Relaxed structures from a DFT study of these cases:
- a Ga dangling bond (backed by three As) with added H near the interface of HfO2 on GaAs(110)
- a Ga dangling bond (backed by three As) near the interface of HfO2 on GaAs(110)

They can include metastable forms and reference structures, such as a clean host or a free molecule. Learned potentials proposed many of the starting structures, and made any amorphous part.

A periodic cell (As48Ga48H5Hf39O78, charge +1), relaxed in HSE06:
218
Lattice="11.3358 0 0 0 12.0234 0 -0.0142 0.5917 27.5038" pbc="T T T"
Ga 8.199 2.27 0.086
As 1.24 0.103 0.303
As 6.891 4.367 0.278
Ga 2.819 2.042 0.425
As 1.322 4.033 0.434
Ga 8.691 10.365 0.463
Ga 8.498 6.155 0.618
As 7.331 8.31 0.64
Ga 2.643 10.146 0.559
As 1.282 8.074 0.721
Ga 2.619 6.025 0.791
Ga 5.828 0.182 2.126
As 9.805 2.174 2.188
Ga 0.007 0.23 2.395
As 4.294 2.117 2.406
Ga 11.299 4.085 2.445
Ga 5.653 4.174 2.393
As 4.301 10.237 2.356
As 4.317 6.207 2.494
Ga 5.694 8.237 2.482
As 9.945 6.136 2.552
As 9.948 10.252 2.554
Ga 11.238 8.197 2.689
As 7.096 0.168 4.269
Ga 8.516 2.184 4.295
As 1.426 0.211 4.421
Ga 2.889 2.18 4.413
As 1.453 4.17 4.398
As 7.077 4.158 4.404
Ga 2.834 10.218 4.363
Ga 2.869 6.188 4.48
Ga 8.485 6.154 4.498
As 1.454 8.192 4.545
As 7.103 8.188 4.479
Ga 8.495 10.198 4.509
Ga 5.385 0.192 5.978
As 9.937 2.18 6.329
Ga 0.037 4.181 6.396
Ga 5.719 4.193 6.436
As 4.211 10.159 6.418
Ga 0.027 0.187 6.451
As 4.234 2.233 6.475
As 4.29 6.189 6.488
As 9.94 6.18 6.465
Ga 0.024 8.188 6.531
Ga 5.709 8.196 6.469
As 9.95 10.2 6.492
H 6.807 12.023 7.209
Ga 8.613 2.266 8.386
As 1.468 4.197 8.383
Ga 2.826 2.162 8.499
As 7.1 4.186 8.46
Ga 2.888 6.193 8.505
Ga 8.529 6.19 8.47
As 1.456 8.176 8.515
As 7.109 8.206 8.483
Ga 2.818 10.218 8.466
As 1.4 12.205 8.496
Ga 8.662 10.101 8.571
As 7.331 12.183 8.648
As 10.027 2.227 10.374
Ga 0.103 4.223 10.392
Ga 5.605 12.182 10.417
As 4.234 2.174 10.494
Ga 5.646 4.185 10.459
As 4.272 6.209 10.535
As 9.949 6.175 10.463
Ga 5.665 8.227 10.47
As 4.189 10.193 10.48
Ga 0.104 8.116 10.565
As 10.066 10.135 10.57
Ga 0.048 12.212 10.574
As 7.308 12.189 12.2
Ga 8.511 2.296 12.268
As 1.551 4.184 12.351
As 7.04 4.201 12.449
Ga 8.402 6.218 12.37
As 7.039 8.232 12.464
Ga 8.587 10.115 12.522
Ga 2.741 10.208 12.527
Ga 2.915 2.136 12.61
As 1.484 8.103 12.602
Ga 3.004 6.145 12.686
As 1.378 12.236 12.666
Ga 5.704 12.106 13.938
As 10.031 2.355 14.208
Ga 0.007 4.515 14.163
As 9.681 6.25 14.415
Ga 11.189 8.201 14.436
As 4.19 10.238 14.412
Ga 5.71 4.166 14.546
Ga 5.67 8.251 14.525
As 4.373 2.062 14.562
Ga 11.123 12.243 14.65
As 9.805 10.2 14.686
As 4.327 6.189 14.771
H 8.987 2.426 15.302
O 1.177 5.085 15.43
O 6.496 11.698 15.601
H 6.641 8.48 15.729
O 7.026 4.132 15.968
O 0.404 8.037 16.322
O 0.08 0.745 16.518
Hf 4.37 11.954 16.628
Hf 8.329 5.629 16.748
Hf 1.565 6.273 16.844
O 8.662 7.897 17.217
O 9.055 3.828 17.321
Hf 10.236 9.074 17.345
O 6.532 6.309 17.44
Hf 7.231 11.622 17.393
O 3.076 1.218 17.463
O 5.856 1.205 17.474
O 2.737 10.78 17.483
Hf 6.923 2.877 17.634
O 3.236 7.505 17.634
O 8.531 1.322 17.703
Hf 10.386 2.349 17.663
O 2.89 4.936 17.716
O 5.369 10.529 17.771
O 8.975 10.666 17.817
O 5.091 3.797 17.862
Hf 4.637 5.954 18.016
O 0.226 5.555 18.05
Hf 1.298 12.218 18.066
O 1.079 2.479 18.212
Hf 3.205 3.04 18.392
Hf 3.7 9.316 18.478
O 8.717 5.966 18.748
O 0.057 10.441 18.68
Hf 7.419 7.58 18.933
O 10.817 0.954 19.138
O 10.634 7.956 19.062
O 5.275 7.765 19.233
O 7.256 11.799 19.494
Hf 9.328 11.716 19.601
O 7.153 3.23 19.668
O 10.418 3.475 19.681
Hf 10.546 5.947 19.65
O 2.151 9.094 19.866
O 7.676 9.284 19.883
O 1.936 0.695 19.989
O 4.336 2.158 20.048
O 4.907 5.242 19.99
O 2.247 3.765 20.055
O 4.208 10.372 20.217
Hf 0.72 2.424 20.443
Hf 0.161 9.177 20.378
Hf 6.277 10.491 20.654
O 7.243 6.828 20.828
Hf 8.774 3.404 20.934
O 8.937 1.264 20.979
Hf 5.523 3.466 20.973
O 0.666 6.383 21.051
O 10.12 10.614 21.087
Hf 3.493 0.601 21.247
O 9.399 5.296 21.23
Hf 5.255 6.816 21.255
O 3.286 7.077 21.453
Hf 2.267 5.169 21.568
O 5.423 12.116 21.617
O 10.053 8.057 21.681
Hf 3.119 9.172 21.742
O 5.282 8.837 21.883
O 0.161 1.294 22.091
O 0.902 3.698 22.123
O 7.213 4.337 22.119
O 1.138 8.925 22.232
O 4.103 4.278 22.252
O 7.522 10.853 22.349
O 2.891 1.869 22.599
Hf 8.168 6.265 22.581
O 3.055 11.069 22.565
O 5.926 2.322 22.719
Hf 9.191 9.584 22.739
Hf 9.665 0.908 22.872
O 9.311 2.997 22.859
Hf 0.193 7.253 23.057
O 5.869 6.515 23.179
O 7.74 8.271 23.335
O 1.775 5.904 23.384
Hf 6.256 12.276 23.41
O 9.981 6.065 23.619
Hf 0.953 2.412 23.748
O 10.024 11.15 23.8
Hf 5.805 8.657 23.912
O 3.527 8.847 23.947
O 7.907 1.144 24.047
Hf 4.219 3.04 23.968
Hf 7.584 3.186 24.004
O 10.248 8.605 24.18
O 5.535 10.608 24.31
O 4.589 0.954 24.491
O 7.805 5.321 24.478
O 10.717 1.449 24.615
Hf 3.417 11.379 24.555
O 1.715 12.43 24.676
O 2.421 3.22 24.846
O 3.998 5.045 24.787
O 0.179 4.234 24.9
O 5.913 3.543 25.019
Hf 5.807 5.689 25.183
O 0.873 7.281 25.169
Hf 2.023 5.254 25.282
O 0.948 9.869 25.343
Hf 9.81 5.092 25.369
Hf 11.297 11.669 25.392
O 5.685 7.626 25.559
Hf 2.541 8.539 25.662
O 8.809 3.379 25.79
Hf 10.725 8.571 26.078
O 3.404 10.313 26.314
O 3.098 6.772 26.424
O 9.73 6.78 26.569
O 10.002 10.429 26.602
H 3.886 2.603 26.795
H 6.415 8.844 26.95
As 7.038 0.696 27.461

A periodic cell (As48Ga48H5Hf39O78, net moment 1 μB), relaxed in HSE06:
218
Lattice="11.3358 0 0 0 12.0234 0 -0.0142 0.5917 27.5038" pbc="T T T"
Ga 8.234 2.268 0.094
As 1.268 0.108 0.297
As 6.925 4.371 0.279
Ga 2.85 2.05 0.431
As 1.349 4.043 0.43
Ga 8.715 10.379 0.467
Ga 8.528 6.163 0.632
As 7.363 8.319 0.643
Ga 2.672 10.152 0.572
As 1.308 8.076 0.714
Ga 2.653 6.028 0.791
Ga 5.871 0.187 2.125
As 9.841 2.184 2.176
Ga 0.041 0.235 2.397
As 4.324 2.115 2.406
Ga 5.685 4.17 2.401
As 4.332 10.249 2.362
Ga 0 4.092 2.453
As 4.363 6.213 2.478
Ga 5.727 8.252 2.491
As 9.983 10.254 2.543
As 9.976 6.143 2.565
Ga 11.277 8.205 2.698
As 7.109 0.173 4.253
Ga 8.542 2.167 4.283
As 1.459 0.218 4.421
Ga 2.951 2.163 4.444
As 1.517 4.171 4.384
As 7.098 4.15 4.414
Ga 2.901 10.25 4.405
Ga 2.913 6.193 4.459
Ga 8.49 6.159 4.504
As 1.521 8.203 4.529
As 7.124 8.204 4.491
Ga 8.522 10.226 4.494
Ga 5.713 0.183 6.248
As 10 2.226 6.285
Ga 0.039 0.196 6.441
Ga 0.083 4.209 6.363
Ga 5.702 4.174 6.441
As 4.277 10.224 6.448
As 10.013 10.17 6.448
As 4.298 2.167 6.49
As 4.301 6.19 6.483
As 9.951 6.186 6.465
Ga 0.069 8.171 6.496
Ga 5.691 8.216 6.472
As 7.483 12.19 7.917
Ga 8.615 2.27 8.301
As 1.471 4.198 8.379
As 1.409 0.187 8.492
Ga 2.846 2.167 8.486
As 7.093 4.183 8.458
Ga 2.884 6.195 8.497
Ga 8.509 6.198 8.463
As 1.458 8.181 8.508
As 7.091 8.22 8.483
Ga 8.638 10.125 8.468
Ga 2.833 10.22 8.462
H 6.22 12.173 9.118
As 9.984 2.213 10.333
Ga 0.069 4.209 10.366
Ga 5.623 4.172 10.46
As 4.262 6.207 10.531
As 9.93 6.179 10.453
Ga 0.061 8.142 10.534
Ga 5.633 8.244 10.475
As 10.008 10.162 10.521
As 4.15 2.212 10.558
As 4.086 10.153 10.556
Ga 0.026 12.216 10.551
Ga 5.425 12.173 10.571
Ga 8.479 2.284 12.235
As 7.269 12.187 12.196
As 1.478 4.199 12.361
Ga 8.373 6.217 12.353
As 7.019 4.198 12.45
As 7.014 8.233 12.465
Ga 8.555 10.122 12.498
Ga 2.845 2.168 12.649
As 1.411 8.087 12.605
Ga 2.657 10.181 12.572
Ga 2.962 6.144 12.662
As 1.334 12.241 12.672
Ga 5.676 12.109 13.938
As 9.979 2.35 14.204
Ga 11.277 4.52 14.171
As 9.621 6.255 14.423
Ga 11.139 8.19 14.439
As 4.154 10.24 14.424
Ga 5.681 4.164 14.543
Ga 5.635 8.25 14.522
As 4.342 2.064 14.579
Ga 11.088 12.243 14.644
As 9.764 10.201 14.686
As 4.285 6.187 14.761
H 8.908 2.418 15.27
O 1.118 5.056 15.451
O 6.456 11.691 15.616
H 6.598 8.468 15.736
O 7.003 4.133 15.974
O 0.384 8.025 16.323
O 0.068 0.744 16.52
Hf 4.363 11.946 16.629
Hf 8.308 5.622 16.745
Hf 1.558 6.265 16.83
O 8.646 7.907 17.224
O 9.047 3.825 17.315
Hf 10.224 9.077 17.34
O 6.519 6.311 17.446
Hf 7.222 11.621 17.396
O 3.07 1.212 17.472
O 5.852 1.204 17.484
O 2.729 10.776 17.491
Hf 6.917 2.874 17.636
O 3.229 7.503 17.641
O 8.525 1.321 17.704
Hf 10.381 2.346 17.653
O 2.888 4.929 17.703
O 5.364 10.527 17.787
O 8.969 10.671 17.822
O 5.087 3.796 17.875
Hf 4.627 5.955 18.021
O 0.244 5.565 18.074
Hf 1.291 12.218 18.065
O 1.073 2.48 18.211
Hf 3.202 3.038 18.388
Hf 3.696 9.313 18.483
O 8.713 5.967 18.744
O 0.054 10.442 18.679
Hf 7.413 7.581 18.933
O 10.812 0.956 19.137
O 10.622 7.963 19.064
O 5.269 7.767 19.238
O 7.251 11.802 19.498
Hf 9.322 11.719 19.603
O 7.151 3.232 19.67
O 10.413 3.477 19.68
Hf 10.541 5.958 19.653
O 2.148 9.093 19.869
O 7.67 9.285 19.883
O 1.931 0.697 19.989
O 4.902 5.245 19.994
O 4.334 2.157 20.051
O 2.247 3.766 20.052
O 4.202 10.372 20.224
Hf 0.716 2.428 20.438
Hf 0.158 9.18 20.377
Hf 6.272 10.491 20.655
O 7.242 6.829 20.831
Hf 8.774 3.408 20.934
O 8.935 1.267 20.98
Hf 5.521 3.466 20.974
O 0.666 6.389 21.054
O 10.119 10.618 21.088
Hf 3.489 0.603 21.248
O 9.398 5.3 21.233
Hf 5.255 6.816 21.262
O 3.285 7.08 21.455
Hf 2.266 5.172 21.566
O 5.42 12.116 21.619
O 10.053 8.062 21.684
Hf 3.119 9.175 21.747
O 5.285 8.837 21.884
O 0.164 1.298 22.087
O 0.901 3.702 22.118
O 7.214 4.341 22.121
O 1.137 8.931 22.233
O 4.103 4.282 22.253
O 7.523 10.855 22.347
O 2.894 1.874 22.597
Hf 8.169 6.269 22.585
O 3.053 11.071 22.568
O 5.926 2.325 22.716
Hf 9.195 9.587 22.745
Hf 9.671 0.911 22.871
O 9.317 3.001 22.856
Hf 0.199 7.257 23.061
O 5.873 6.519 23.183
O 7.744 8.275 23.337
O 1.778 5.904 23.382
Hf 6.258 12.281 23.409
O 9.985 6.07 23.619
Hf 0.958 2.418 23.746
O 10.029 11.155 23.8
Hf 5.806 8.659 23.915
O 3.535 8.846 23.946
O 7.912 1.148 24.04
Hf 4.226 3.045 23.971
Hf 7.597 3.191 24.01
O 10.256 8.61 24.183
O 5.538 10.612 24.305
O 4.593 0.958 24.491
O 7.81 5.329 24.481
O 10.723 1.453 24.613
Hf 3.419 11.383 24.558
O 1.724 12.443 24.669
O 2.425 3.226 24.84
O 4.01 5.045 24.79
O 0.186 4.241 24.898
O 5.923 3.545 25.018
Hf 5.818 5.69 25.197
O 0.887 7.289 25.165
Hf 2.034 5.259 25.286
O 0.965 9.879 25.331
Hf 9.818 5.099 25.372
Hf 11.311 11.675 25.395
O 5.697 7.63 25.562
Hf 2.553 8.545 25.671
O 8.824 3.382 25.776
Hf 10.743 8.579 26.082
O 3.423 10.318 26.311
O 3.118 6.775 26.413
O 9.752 6.788 26.569
O 10.026 10.436 26.596
H 3.903 2.618 26.784
H 6.449 8.852 26.952
As 7.064 0.703 27.443

A periodic cell (As48Ga48H5Hf39O78, net moment 1 μB), relaxed in HSE06:
218
Lattice="11.3358 0 0 0 12.0234 0 -0.0142 0.5917 27.5038" pbc="T T T"
Ga 8.211 2.269 0.107
As 1.244 0.104 0.3
As 6.901 4.372 0.283
Ga 2.83 2.042 0.415
As 1.323 4.036 0.431
Ga 8.693 10.371 0.471
Ga 8.503 6.164 0.626
As 7.331 8.317 0.646
Ga 2.656 10.153 0.571
As 1.29 8.076 0.718
Ga 2.626 6.023 0.794
Ga 5.851 0.187 2.194
As 9.81 2.178 2.191
Ga 0.011 0.23 2.399
As 4.302 2.118 2.387
Ga 5.662 4.174 2.408
As 4.309 10.247 2.367
Ga 11.304 4.088 2.455
As 4.321 6.206 2.497
Ga 5.694 8.242 2.498
As 9.954 10.251 2.548
As 9.949 6.142 2.559
Ga 11.25 8.203 2.7
Ga 8.512 2.16 4.302
As 1.428 0.218 4.418
As 7.074 0.174 4.352
Ga 2.921 2.163 4.405
As 7.074 4.15 4.422
As 1.463 4.154 4.399
Ga 2.871 10.249 4.397
Ga 2.858 6.185 4.48
Ga 8.466 6.16 4.499
As 1.481 8.213 4.541
As 7.098 8.201 4.492
Ga 8.492 10.224 4.5
As 9.92 2.188 6.339
Ga 0.012 0.194 6.443
Ga 5.685 0.183 6.381
As 4.254 2.173 6.436
Ga 0.017 4.185 6.383
As 9.946 6.199 6.447
As 4.254 10.215 6.428
Ga 5.68 4.171 6.454
As 4.281 6.188 6.481
Ga 0.037 8.199 6.516
Ga 5.673 8.211 6.478
As 9.958 10.194 6.468
Ga 2.771 2.172 8.397
Ga 8.507 2.19 8.361
As 1.433 4.213 8.378
As 7.115 4.215 8.447
Ga 8.533 6.207 8.445
Ga 2.839 10.221 8.444
As 7.14 12.165 8.361
Ga 2.872 6.198 8.491
As 1.452 8.19 8.511
As 7.102 8.212 8.47
Ga 8.568 10.182 8.483
As 1.384 12.195 8.493
H 5.357 2.196 8.896
As 4.434 2.174 10.218
As 9.979 2.21 10.333
Ga 0.058 4.212 10.378
Ga 5.737 12.098 10.365
Ga 5.688 4.286 10.462
As 4.248 6.242 10.533
As 9.933 6.187 10.455
Ga 0.063 8.148 10.536
Ga 5.654 8.248 10.456
As 4.183 10.21 10.485
As 10 10.158 10.51
Ga 0.014 12.21 10.561
As 7.308 12.18 12.235
Ga 8.506 2.288 12.252
As 1.536 4.168 12.325
Ga 8.397 6.228 12.37
As 7.045 4.206 12.47
As 7.024 8.235 12.462
Ga 8.586 10.11 12.508
Ga 2.725 10.214 12.517
Ga 2.923 2.118 12.58
As 1.453 8.117 12.581
Ga 2.965 6.148 12.668
As 1.352 12.234 12.658
Ga 5.684 12.099 13.942
Ga 0 4.511 14.146
As 10.024 2.351 14.204
As 9.675 6.252 14.419
Ga 11.183 8.202 14.433
As 4.162 10.236 14.418
Ga 5.692 4.165 14.547
Ga 5.65 8.251 14.517
As 4.356 2.061 14.569
Ga 11.109 12.229 14.641
As 9.785 10.188 14.695
As 4.298 6.189 14.762
H 8.97 2.427 15.289
O 1.161 5.07 15.43
O 6.474 11.688 15.614
H 6.611 8.472 15.733
O 7.017 4.135 15.972
O 0.406 8.03 16.326
O 0.074 0.737 16.521
Hf 4.371 11.948 16.624
Hf 8.325 5.622 16.742
Hf 1.568 6.267 16.83
O 8.658 7.897 17.221
O 9.054 3.823 17.317
Hf 10.234 9.071 17.338
O 6.53 6.308 17.442
Hf 7.228 11.617 17.397
O 3.077 1.214 17.465
O 5.859 1.201 17.484
O 2.735 10.776 17.488
Hf 10.386 2.341 17.65
Hf 6.922 2.874 17.633
O 3.237 7.502 17.639
O 8.531 1.317 17.703
O 2.892 4.931 17.712
O 5.368 10.525 17.783
O 8.974 10.662 17.821
O 5.092 3.793 17.867
Hf 4.635 5.953 18.017
O 0.237 5.557 18.054
Hf 1.297 12.216 18.063
O 1.079 2.478 18.209
Hf 3.206 3.037 18.39
Hf 3.7 9.313 18.48
O 8.718 5.96 18.745
O 0.056 10.439 18.681
Hf 7.42 7.574 18.932
O 10.817 0.954 19.136
O 10.63 7.953 19.063
O 5.274 7.762 19.236
O 7.258 11.796 19.499
Hf 10.547 5.943 19.647
Hf 9.331 11.714 19.6
O 7.153 3.229 19.669
O 10.417 3.477 19.68
O 2.15 9.09 19.868
O 7.672 9.279 19.884
O 1.935 0.694 19.988
O 4.337 2.156 20.05
O 4.907 5.24 19.991
O 2.247 3.763 20.054
O 4.206 10.368 20.222
Hf 0.718 2.423 20.438
Hf 0.159 9.172 20.377
Hf 6.276 10.487 20.654
O 7.244 6.823 20.83
Hf 8.775 3.404 20.934
O 8.938 1.263 20.978
Hf 5.524 3.464 20.976
O 0.666 6.383 21.05
O 10.12 10.612 21.087
Hf 3.49 0.6 21.248
O 9.4 5.295 21.232
Hf 5.256 6.812 21.258
O 3.286 7.074 21.454
Hf 2.265 5.168 21.568
O 5.421 12.113 21.617
O 10.052 8.056 21.685
Hf 3.118 9.17 21.746
O 5.283 8.833 21.885
O 0.161 1.293 22.087
O 0.898 3.697 22.118
O 7.215 4.335 22.121
O 1.137 8.923 22.232
O 4.103 4.278 22.253
O 7.522 10.851 22.348
O 2.891 1.87 22.596
Hf 8.168 6.263 22.584
O 3.052 11.067 22.565
O 5.925 2.32 22.718
Hf 9.193 9.582 22.743
Hf 9.666 0.905 22.871
O 9.312 2.995 22.858
Hf 0.194 7.252 23.062
O 5.871 6.513 23.181
O 7.741 8.27 23.337
O 1.774 5.901 23.384
Hf 6.255 12.275 23.409
O 9.98 6.064 23.623
Hf 0.95 2.413 23.745
O 10.024 11.149 23.799
Hf 5.803 8.653 23.915
O 3.528 8.846 23.949
O 7.907 1.141 24.045
Hf 4.22 3.04 23.971
Hf 7.592 3.185 24.013
O 10.252 8.605 24.182
O 5.535 10.607 24.307
O 4.588 0.952 24.489
O 7.806 5.323 24.481
O 10.717 1.448 24.612
Hf 3.414 11.377 24.557
O 1.717 12.435 24.67
O 2.418 3.224 24.835
O 4.002 5.042 24.793
O 0.178 4.235 24.898
O 5.917 3.54 25.018
Hf 5.812 5.685 25.195
O 0.878 7.284 25.167
Hf 2.025 5.255 25.287
O 0.952 9.874 25.338
Hf 9.811 5.093 25.378
Hf 11.302 11.671 25.398
O 5.687 7.623 25.56
Hf 2.543 8.541 25.673
O 8.812 3.378 25.788
Hf 10.729 8.576 26.084
O 3.41 10.316 26.313
O 3.104 6.772 26.42
O 9.735 6.787 26.568
O 10.006 10.431 26.597
H 3.876 2.606 26.763
H 6.418 8.856 26.955
As 7.036 0.703 27.498

A periodic cell (As48Ga48H5Hf39O78, charge -1), relaxed in HSE06:
218
Lattice="11.3358 0 0 0 12.0234 0 -0.0142 0.5917 27.5038" pbc="T T T"
Ga 8.223 2.275 0.114
As 1.248 0.109 0.304
As 6.904 4.376 0.284
Ga 2.834 2.049 0.435
As 1.325 4.044 0.431
Ga 8.701 10.38 0.48
Ga 8.507 6.169 0.631
Ga 2.662 10.159 0.575
As 1.292 8.082 0.716
As 7.338 8.324 0.652
Ga 2.631 6.03 0.798
Ga 5.86 0.191 2.192
As 9.818 2.182 2.197
Ga 0.024 0.233 2.414
As 4.299 2.117 2.413
Ga 5.66 4.174 2.415
As 4.311 10.251 2.37
Ga 11.313 4.092 2.465
As 4.322 6.211 2.503
Ga 5.699 8.248 2.508
As 9.953 6.143 2.563
As 9.961 10.255 2.557
Ga 11.253 8.205 2.706
As 7.068 0.176 4.343
Ga 8.513 2.154 4.311
As 1.436 0.217 4.437
As 7.076 4.149 4.421
As 1.467 4.16 4.411
Ga 2.876 10.24 4.413
Ga 2.927 2.168 4.454
Ga 2.862 6.191 4.495
Ga 8.463 6.159 4.505
As 7.102 8.202 4.499
Ga 8.492 10.234 4.512
As 1.469 8.21 4.555
As 9.934 2.193 6.338
Ga 5.698 0.175 6.409
Ga 0.022 4.19 6.4
As 4.255 10.205 6.434
Ga 0.016 0.191 6.469
As 4.273 2.177 6.481
Ga 5.676 4.171 6.452
As 4.275 6.186 6.5
As 9.916 6.181 6.465
Ga 0.009 8.182 6.532
Ga 5.667 8.208 6.486
As 9.949 10.194 6.487
As 7.197 12.189 8.346
Ga 8.544 2.197 8.373
As 1.44 4.192 8.383
As 1.395 0.183 8.504
Ga 2.845 2.164 8.496
As 7.084 4.176 8.462
Ga 2.843 6.194 8.511
Ga 8.493 6.189 8.474
As 1.431 8.188 8.508
As 7.089 8.213 8.489
Ga 2.845 10.225 8.472
Ga 8.572 10.181 8.524
H 4.286 12.188 8.473
Ga 5.248 12.194 9.818
As 9.964 2.21 10.376
Ga 0.054 4.197 10.378
As 4.186 2.238 10.538
Ga 5.632 4.19 10.47
As 4.257 6.208 10.534
As 9.923 6.171 10.466
Ga 0.047 8.14 10.534
Ga 5.651 8.223 10.492
As 4.145 10.133 10.531
As 9.991 10.15 10.549
Ga -0.001 12.207 10.544
As 7.166 12.154 12.024
Ga 8.433 2.179 12.277
As 1.502 4.174 12.357
Ga 8.377 6.207 12.372
As 7.044 4.174 12.456
As 7.041 8.235 12.482
Ga 2.712 10.192 12.541
Ga 8.518 10.203 12.523
Ga 2.887 2.14 12.627
As 1.438 8.098 12.587
As 1.355 12.23 12.648
Ga 2.964 6.138 12.662
Ga 5.719 12.087 13.882
As 9.994 2.329 14.215
Ga 11.303 4.487 14.174
As 9.661 6.243 14.423
Ga 11.168 8.193 14.425
As 4.166 10.237 14.428
Ga 5.691 4.156 14.527
Ga 5.644 8.245 14.518
As 4.367 2.042 14.57
Ga 11.126 12.233 14.628
As 9.8 10.195 14.696
As 4.29 6.179 14.77
H 8.963 2.372 15.324
O 1.129 5.027 15.469
O 6.489 11.697 15.591
H 6.586 8.461 15.752
O 7.018 4.135 15.975
O 0.409 8.016 16.324
O 0.093 0.743 16.522
Hf 4.38 11.961 16.593
Hf 8.327 5.615 16.735
Hf 1.578 6.263 16.82
O 8.664 7.912 17.22
O 9.063 3.823 17.317
Hf 10.242 9.083 17.32
O 6.54 6.311 17.447
Hf 7.229 11.614 17.375
O 3.093 1.215 17.474
O 5.875 1.206 17.467
O 2.742 10.783 17.48
Hf 10.4 2.339 17.632
Hf 6.934 2.876 17.631
O 3.248 7.509 17.64
O 8.549 1.315 17.717
O 2.906 4.933 17.71
O 5.38 10.532 17.766
O 8.975 10.664 17.825
O 5.106 3.795 17.878
Hf 4.644 5.961 18.009
O 0.274 5.573 18.084
Hf 1.311 12.22 18.06
O 1.091 2.486 18.21
Hf 3.219 3.041 18.387
Hf 3.712 9.326 18.465
O 8.733 5.967 18.739
O 0.068 10.448 18.669
Hf 7.435 7.582 18.923
O 10.829 0.965 19.134
O 10.636 7.968 19.063
O 5.287 7.769 19.234
O 7.258 11.804 19.491
Hf 10.556 5.963 19.65
Hf 9.329 11.733 19.584
O 7.164 3.236 19.67
O 10.428 3.487 19.683
O 2.159 9.103 19.862
O 7.677 9.282 19.891
O 1.944 0.699 19.99
O 4.911 5.248 19.995
O 4.35 2.16 20.054
O 2.263 3.767 20.055
O 4.217 10.377 20.212
Hf 0.727 2.433 20.43
Hf 0.166 9.191 20.366
Hf 6.285 10.498 20.648
O 7.255 6.827 20.825
Hf 8.787 3.413 20.93
O 8.941 1.274 20.975
Hf 5.534 3.474 20.974
O 0.675 6.388 21.06
O 10.122 10.627 21.076
Hf 3.499 0.609 21.246
O 9.408 5.306 21.234
Hf 5.268 6.828 21.247
O 3.296 7.083 21.453
Hf 2.278 5.175 21.567
O 5.427 12.117 21.622
O 10.062 8.066 21.68
Hf 3.125 9.179 21.736
O 5.288 8.845 21.883
O 0.169 1.302 22.082
O 0.911 3.704 22.118
O 7.224 4.342 22.122
O 1.144 8.934 22.225
O 4.111 4.278 22.257
O 7.533 10.864 22.346
O 2.899 1.874 22.599
Hf 8.175 6.271 22.582
O 3.06 11.073 22.561
O 5.935 2.326 22.717
Hf 9.201 9.591 22.735
Hf 9.676 0.911 22.863
O 9.324 3.002 22.855
Hf 0.204 7.261 23.057
O 5.878 6.522 23.175
O 7.747 8.281 23.332
O 1.788 5.909 23.385
Hf 6.265 12.282 23.41
O 9.989 6.075 23.622
Hf 0.961 2.419 23.741
O 10.035 11.157 23.793
Hf 5.808 8.658 23.912
O 7.919 1.148 24.042
Hf 4.231 3.044 23.971
Hf 7.605 3.191 24.011
O 3.534 8.857 23.951
O 10.258 8.615 24.177
O 5.546 10.612 24.306
O 4.596 0.956 24.489
O 7.815 5.331 24.48
O 10.727 1.454 24.608
Hf 3.423 11.379 24.553
O 1.726 12.438 24.668
O 2.427 3.229 24.836
O 4.013 5.045 24.797
O 0.187 4.242 24.894
O 5.928 3.545 25.016
Hf 5.823 5.689 25.195
O 0.883 7.291 25.165
Hf 2.035 5.26 25.288
O 0.958 9.881 25.334
Hf 9.821 5.102 25.377
Hf 11.31 11.678 25.398
O 5.698 7.628 25.557
Hf 2.546 8.548 25.675
O 8.822 3.388 25.785
Hf 10.733 8.584 26.081
O 3.416 10.323 26.311
O 3.109 6.779 26.418
O 9.739 6.795 26.565
O 10.012 10.439 26.594
H 3.882 2.617 26.782
H 6.427 8.87 26.959
As 7.045 0.71 27.49
